Relaxed crystal structures

Ca2Nd2FeNb3O14 (P2/c), relaxed in r2SCAN+U:
{"group": "P2/c", "cell": {"a": 7.416, "b": 7.334, "c": 12.75, "beta": 125.04}, "sites": [["Ca", "2a", 0, 0, 0], ["Ca", "2e", 0, 0.2365, 0.25], ["Nd", "2c", 0, 0.5, 0], ["Nd", "2f", 0.5, 0.2399, 0.25], ["Fe", "2b", 0.5, 0.5, 0], ["Nb", "2d", 0.5, 0, 0], ["Nb", "2e", 0, 0.7359, 0.25], ["Nb", "2f", 0.5, 0.7357, 0.25], ["O", "4g", 0.1231, 0.2444, 0.1247], ["O", "4g", 0.1738, 0.4481, 0.8764], ["O", "4g", 0.1804, 0.2555, 0.6788], ["O", "4g", 0.1816, 0.0594, 0.8747], ["O", "4g", 0.4212, 0.4535, 0.6256], ["O", "4g", 0.4307, 0.2466, 0.4264], ["O", "4g", 0.4312, 0.0574, 0.6272]]}

Ag2O (Pn-3m), no spin, relaxed in r2SCAN+U:
{"group": "Pn-3m", "origin": 1, "cell": {"a": 4.757}, "sites": [["Ag", "4b", 0.25, 0.25, 0.25], ["O", "2a", 0, 0, 0]]}

Cu2O (Pn-3m), no spin, relaxed in r2SCAN+U:
{"group": "Pn-3m", "origin": 1, "cell": {"a": 4.246}, "sites": [["Cu", "4b", 0.25, 0.25, 0.25], ["O", "2a", 0, 0, 0]]}

Ca2Nd2FeNb3O14 (P2/c), relaxed in r2SCAN:
{"group": "P2/c", "cell": {"a": 7.413, "b": 7.329, "c": 12.746, "beta": 125.03}, "sites": [["Ca", "2a", 0, 0, 0], ["Ca", "2e", 0, 0.237, 0.25], ["Nd", "2c", 0, 0.5, 0], ["Nd", "2f", 0.5, 0.2401, 0.25], ["Fe", "2b", 0.5, 0.5, 0], ["Nb", "2d", 0.5, 0, 0], ["Nb", "2e", 0, 0.736, 0.25], ["Nb", "2f", 0.5, 0.7356, 0.25], ["O", "4g", 0.1232, 0.2445, 0.1248], ["O", "4g", 0.1741, 0.4481, 0.8765], ["O", "4g", 0.1801, 0.2556, 0.6785], ["O", "4g", 0.1816, 0.059, 0.8746], ["O", "4g", 0.4213, 0.4534, 0.6255], ["O", "4g", 0.4314, 0.2473, 0.427], ["O", "4g", 0.4313, 0.057, 0.6272]]}
